Relaxed structures from a DFT study of these cases:
- Os (P63/mmc)
- pseudomorphic Os on bare ZrN(100)

They can include metastable forms and reference structures, such as a clean host or a free molecule. Learned potentials proposed many of the starting structures, and made any amorphous part.

Whole layers (N8OsZr8), relaxed in r2SCAN+rVV10 with the first 4 atoms held:
17
Lattice="2.693 -1.7953 0 1.7953 2.693 0 0 0 38.1" pbc="T T F"
Zr 0 0 2
N 2.244 0.449 2
N 0 0 4.289
Zr 2.244 0.449 4.289
Zr 0 0 6.579
N 2.244 0.449 6.588
N 0 0 8.868
Zr 2.244 0.449 8.875
N 2.244 0.449 11.141
Zr 0 0 11.176
Zr 2.244 0.449 13.417
N 0 0 13.485
Zr 0 0 15.761
N 2.244 0.449 15.765
N 0 0 17.866
Zr 2.244 0.449 18.21
Os 0 0 19.852

Whole layers (N8OsZr8, net moment 1.3 μB), relaxed in r2SCAN+rVV10 with the first 4 atoms held:
17
Lattice="2.693 -1.7953 0 1.7953 2.693 0 0 0 38.1" pbc="T T F"
Zr 0 0 2
N 2.244 0.449 2
N 0 0 4.289
Zr 2.244 0.449 4.289
Zr 0 0 6.572
N 2.244 0.449 6.595
N 0 0 8.858
Zr 2.244 0.449 8.883
N 2.244 0.449 11.145
Zr 0 0 11.169
Zr 2.244 0.449 13.422
N 0 0 13.501
N 2.244 0.449 15.726
Zr 0 0 15.865
N 0 0 17.966
Zr 2.244 0.449 18.509
Os 2.244 0.449 20.922

Whole layers (N8OsZr8, net moment 1.5 μB), relaxed in r2SCAN+rVV10 with the first 4 atoms held:
17
Lattice="2.693 -1.7953 0 1.7953 2.693 0 0 0 38.1" pbc="T T F"
Zr 0 0 2
N 2.244 0.449 2
N 0 0 4.289
Zr 2.244 0.449 4.289
Zr 0 0 6.575
N 2.244 0.449 6.592
N 0 0 8.862
Zr 2.244 0.449 8.88
N 2.244 0.449 11.145
Zr 0 0 11.171
Zr 2.244 0.449 13.421
N 0 0 13.495
Zr 0 0 15.842
N 2.244 0.449 15.755
N 0 0 17.921
Zr 2.244 0.449 18.48
Os 1.347 -0.898 20.627

Whole layers (N8OsZr8), relaxed in PBEsol with the first 4 atoms held:
17
Lattice="2.693 -1.7953 0 1.7953 2.693 0 0 0 38.1" pbc="T T F"
Zr 0 0 2
N 2.244 0.449 2
N 0 0 4.289
Zr 2.244 0.449 4.289
Zr 0 0 6.559
N 2.244 0.449 6.563
N 0 0 8.826
Zr 2.244 0.449 8.835
Zr 0 0 11.109
N 2.244 0.449 11.091
Zr 2.244 0.449 13.348
N 0 0 13.393
Zr 0 0 15.651
N 2.244 0.449 15.671
N 0 0 17.769
Zr 2.244 0.449 18.029
Os 0 0 19.715

Whole layers (N8OsZr8), relaxed in rev-vdW-DF2 with the first 4 atoms held:
17
Lattice="2.693 -1.7953 0 1.7953 2.693 0 0 0 38.1" pbc="T T F"
Zr 0 0 2
N 2.244 0.449 2
N 0 0 4.289
Zr 2.244 0.449 4.289
Zr 0 0 6.583
N 2.244 0.449 6.587
N 0 0 8.871
Zr 2.244 0.449 8.876
Zr 0 0 11.174
N 2.244 0.449 11.151
Zr 2.244 0.449 13.429
N 0 0 13.478
Zr 0 0 15.752
N 2.244 0.449 15.775
N 0 0 17.888
Zr 2.244 0.449 18.171
Os 0 0 19.869

Whole layers (N8OsZr8), relaxed in RPBE with the first 4 atoms held:
17
Lattice="2.693 -1.7953 0 1.7953 2.693 0 0 0 38.1" pbc="T T F"
Zr 0 0 2
N 2.244 0.449 2
N 0 0 4.289
Zr 2.244 0.449 4.289
Zr 0 0 6.617
N 2.244 0.449 6.619
N 0 0 8.933
Zr 2.244 0.449 8.935
N 2.244 0.449 11.238
Zr 0 0 11.267
Zr 2.244 0.449 13.546
N 0 0 13.599
Zr 0 0 15.902
N 2.244 0.449 15.921
N 0 0 18.061
Zr 2.244 0.449 18.362
Os 0 0 20.065

Whole layers (N8Os2Zr8, net moment 0.2 μB), relaxed in r2SCAN+rVV10 with the first 4 atoms held:
18
Lattice="2.693 -1.7953 0 1.7953 2.693 0 0 0 38.1" pbc="T T F"
Zr 0 0 2
N 2.244 0.449 2
N 0 0 4.289
Zr 2.244 0.449 4.289
Zr 0 0 6.591
N 2.244 0.449 6.58
N 0 0 8.872
Zr 2.244 0.449 8.869
Zr 0 0 11.163
N 2.244 0.449 11.159
N 0 0 13.438
Zr 2.244 0.449 13.449
Zr 0 0 15.7
N 2.244 0.449 15.798
N 0 0 17.934
Zr 2.244 0.449 18.108
Os 0 0 20.026
Os 2.244 0.449 21.107

Whole layers (N8Os2Zr8, net moment 0.6 μB), relaxed in r2SCAN+rVV10 with the first 4 atoms held:
18
Lattice="2.693 -1.7953 0 1.7953 2.693 0 0 0 38.1" pbc="T T F"
Zr 0 0 2
N 2.244 0.449 2
N 0 0 4.289
Zr 2.244 0.449 4.289
Zr 0 0.001 6.592
N 2.245 0.449 6.58
N 0.001 0.001 8.874
Zr 2.245 0.45 8.87
Zr 0.001 0.001 11.168
N 2.245 0.45 11.164
N 0.001 0.001 13.448
Zr 2.245 0.45 13.454
Zr 0.001 0.002 15.763
N 2.246 0.451 15.829
N 0.002 0.003 17.904
Zr 2.246 0.452 18.25
Os 1.349 -0.893 20.739
Os 0.901 1.351 21.687

Whole layers (N8Os2Zr8, net moment 0.8 μB), relaxed in r2SCAN+rVV10 with the first 4 atoms held:
18
Lattice="2.693 -1.7953 0 1.7953 2.693 0 0 0 38.1" pbc="T T F"
Zr 0 0 2
N 2.244 0.449 2
N 0 0 4.289
Zr 2.244 0.449 4.289
Zr 0 0 6.59
N 2.244 0.449 6.58
N 0 0 8.87
Zr 2.244 0.449 8.871
Zr 0 0 11.162
N 2.244 0.449 11.165
N 0 0 13.438
Zr 2.244 0.449 13.457
Zr 0 0 15.747
N 2.244 0.449 15.811
N 1.795 2.693 17.952
Zr 2.244 0.449 18.201
Os 2.243 0.446 20.974
Os 1.794 2.69 21.967

Whole layers (N8Os2Zr8), relaxed in PBEsol with the first 4 atoms held:
18
Lattice="2.693 -1.7953 0 1.7953 2.693 0 0 0 38.1" pbc="T T F"
Zr 0 0 2
N 2.244 0.449 2
N 0 0 4.289
Zr 2.244 0.449 4.289
Zr 0 0 6.568
N 2.244 0.449 6.559
N 0 0 8.829
Zr 2.244 0.449 8.833
Zr 0 0 11.103
N 2.244 0.449 11.103
N 0 0 13.367
Zr 2.244 0.449 13.37
Zr 0 0 15.612
N 2.244 0.449 15.692
N 0 0 17.834
Zr 2.244 0.449 17.968
Os 0 0 19.894
Os 2.244 0.449 20.981

Whole layers (N8Os2Zr8), relaxed in rev-vdW-DF2 with the first 4 atoms held:
18
Lattice="2.693 -1.7953 0 1.7953 2.693 0 0 0 38.1" pbc="T T F"
Zr 0 0 2
N 2.244 0.449 2
N 0 0 4.289
Zr 2.244 0.449 4.289
Zr 0 0 6.591
N 2.244 0.449 6.581
N 0 0 8.872
Zr 2.244 0.449 8.873
Zr 0 0 11.164
N 2.244 0.449 11.164
N 0 0 13.443
Zr 2.244 0.449 13.453
Zr 0 0 15.705
N 2.244 0.449 15.799
N 0 0 17.948
Zr 2.244 0.449 18.095
Os 0 0 20.036
Os 2.244 0.449 21.155

Whole layers (N8Os2Zr8), relaxed in RPBE with the first 4 atoms held:
18
Lattice="2.693 -1.7953 0 1.7953 2.693 0 0 0 38.1" pbc="T T F"
Zr 0 0 2
N 2.244 0.449 2
N 0 0 4.289
Zr 2.244 0.449 4.289
Zr 0 0 6.627
N 2.244 0.449 6.614
N 0 0 8.933
Zr 2.244 0.449 8.932
Zr 0 0 11.253
N 2.244 0.449 11.255
N 0 0 13.556
Zr 2.244 0.449 13.574
Zr 0 0 15.844
N 2.244 0.449 15.952
N 0 0 18.126
Zr 2.244 0.449 18.276
Os 0 0 20.239
Os 2.244 0.449 21.391

Whole layers (N8Os3Zr8, net moment 0.9 μB), relaxed in r2SCAN+rVV10 with the first 4 atoms held:
19
Lattice="2.693 -1.7953 0 1.7953 2.693 0 0 0 38.1" pbc="T T F"
Zr 0 0 2
N 2.244 0.449 2
N 0 0 4.289
Zr 2.244 0.449 4.289
Zr 0 0 6.587
N 2.244 0.449 6.582
N 2.693 -1.795 8.876
Zr 2.244 0.449 8.868
Zr 2.692 -1.795 11.175
N 2.244 0.449 11.15
Zr 2.243 0.449 13.437
N 4.487 0.898 13.458
Zr 4.488 0.898 15.726
N 2.243 0.449 15.798
N 4.487 0.898 17.895
Zr 2.243 0.449 18.147
Os 1.798 2.69 19.983
Os 2.243 0.449 21.538
Os 1.795 2.693 22.606

Whole layers (N8Os3Zr8), relaxed in PBEsol with the first 4 atoms held:
19
Lattice="2.693 -1.7953 0 1.7953 2.693 0 0 0 38.1" pbc="T T F"
Zr 0 0 2
N 2.244 0.449 2
N 0 0 4.289
Zr 2.244 0.449 4.289
N 2.244 0.448 6.56
Zr 1.796 2.692 6.567
Zr 2.245 0.447 8.832
N 1.796 2.691 8.833
N 2.245 0.446 11.1
Zr 1.796 2.691 11.111
Zr 2.245 0.445 13.366
N 1.797 2.689 13.378
Zr 1.797 2.691 15.635
N 2.246 0.445 15.699
N 1.797 2.689 17.801
Zr 2.246 0.441 17.996
Os 2.693 -1.751 19.851
Os 2.247 0.43 21.394
Os 1.799 2.67 22.457

Whole layers (N8Os3Zr8), relaxed in rev-vdW-DF2 with the first 4 atoms held:
19
Lattice="2.693 -1.7953 0 1.7953 2.693 0 0 0 38.1" pbc="T T F"
Zr 0 0 2
N 2.244 0.449 2
N 0 0 4.289
Zr 2.244 0.449 4.289
Zr 0 0 6.589
N 2.244 0.449 6.583
Zr 2.244 0.448 8.873
N 1.796 2.692 8.875
N 2.245 0.448 11.159
Zr 1.796 2.692 11.173
Zr 2.245 0.447 13.445
N 1.796 2.691 13.457
Zr 1.796 2.691 15.729
N 2.245 0.446 15.802
N 1.797 2.69 17.912
Zr 2.245 0.446 18.128
Os 2.692 -1.794 19.99
Os 2.246 0.445 21.557
Os 1.797 2.69 22.638

Whole layers (N8Os3Zr8, net moment 0.1 μB), relaxed in RPBE with the first 4 atoms held:
19
Lattice="2.693 -1.7953 0 1.7953 2.693 0 0 0 38.1" pbc="T T F"
Zr 0 0 2
N 2.244 0.449 2
N 0 0 4.289
Zr 2.244 0.449 4.289
Zr 0 0 6.625
N 2.244 0.448 6.616
Zr 2.245 0.448 8.934
N 1.796 2.692 8.938
N 2.245 0.447 11.25
Zr 1.796 2.691 11.263
Zr 2.245 0.447 13.565
N 1.796 2.691 13.574
Zr 1.795 2.692 15.874
N 2.244 0.447 15.952
N 1.795 2.692 18.088
Zr 2.244 0.447 18.315
Os 2.691 -1.793 20.189
Os 2.244 0.448 21.784
Os 1.795 2.692 22.879
